Relaxed crystal structures

FeSe2 (Pnnm), relaxed in PBE:
{"group": "Pnnm", "cell": {"a": 4.803, "b": 5.777, "c": 3.599}, "sites": [["Fe", "2a", 0, 0, 0], ["Se", "4g", 0.2183, 0.3674, 0]]}

CaSe2 (Pnnm), relaxed in PBE:
{"group": "Pnnm", "cell": {"a": 5.532, "b": 7.103, "c": 4.53}, "sites": [["Ca", "2a", 0, 0, 0], ["Se", "4g", 0.1724, 0.397, 0]]}

HfSe2 (Pnnm), relaxed in PBE:
{"group": "Pnnm", "cell": {"a": 6.052, "b": 6.647, "c": 3.809}, "sites": [["Hf", "2a", 0, 0, 0], ["Se", "4g", 0.253, 0.3407, 0]]}
